Relaxed surfaces of AuInO2F2 (P2/m)

Miller indices refer to the conventional cell with roughly a = 5.0 Å, b = 3.2 Å, c = 6.4 Å, beta = 127.1°. A slab's termination, or an adsorbate's site, needn't be the most stable one. Unless it was free, the lattice is the bulk crystal's, which may come from another functional.

A (100) slab (4 Au, 8 F, 4 In and 8 O atoms), relaxed in r2SCAN+rVV10:
24
Lattice="3.1917 0 0 0 6.374 0 0 0 30.1035" pbc="T T F"
F 0 3.62 7.377
O 1.596 1.261 8.202
Au 0 0.124 8.708
In 1.596 3.314 8.698
O 1.596 5.359 9.216
F 0 2.984 10.031
F 0 0.257 11.604
O 1.596 4.259 12.428
Au 0 3.118 12.935
In 1.596 6.305 12.935
O 1.596 1.976 13.443
F 0 5.977 14.263
F 0 3.241 15.84
O 1.596 0.869 16.661
In 1.596 2.914 17.169
Au 0 6.101 17.168
O 1.596 4.959 17.675
F 0 2.587 18.499
F 0 6.234 20.072
O 1.596 3.859 20.888
Au 0 2.721 21.396
In 1.596 5.905 21.406
O 1.596 1.584 21.901
F 0 5.599 22.726

A (100) slab (6 Au, 12 F, 6 In and 12 O atoms), relaxed in r2SCAN+rVV10 with the first 12 atoms held:
36
Lattice="3.1917 0 0 0 6.374 0 0 0 38.8069" pbc="T T F"
F 0 3.297 15.873
O 1.596 0.905 16.662
In 1.596 2.959 17.228
Au 0 6.146 17.228
O 1.596 5.012 17.793
F 0 2.62 18.582
F 0 6.37 20.225
O 1.596 3.978 21.014
Au 0 2.845 21.579
In 1.596 6.032 21.579
O 1.596 1.711 22.145
F 0 5.693 22.934
F 0 3.604 7.424
O 1.596 1.244 8.252
In 1.596 3.298 8.745
Au 0 0.106 8.757
O 1.596 5.343 9.265
F 0 2.972 10.079
F 0 0.263 11.657
O 1.596 4.271 12.476
Au 0 3.129 12.98
In 1.596 6.314 12.988
O 1.596 1.987 13.485
F 0 5.989 14.318
F 0 3.001 24.489
O 1.596 0.63 25.322
In 1.596 2.676 25.819
Au 0 5.862 25.827
O 1.596 4.719 26.33
F 0 2.354 27.15
F 0 6.019 28.728
O 1.596 3.648 29.542
Au 0 2.51 30.05
In 1.596 5.693 30.062
O 1.596 1.372 30.555
F 0 5.386 31.383
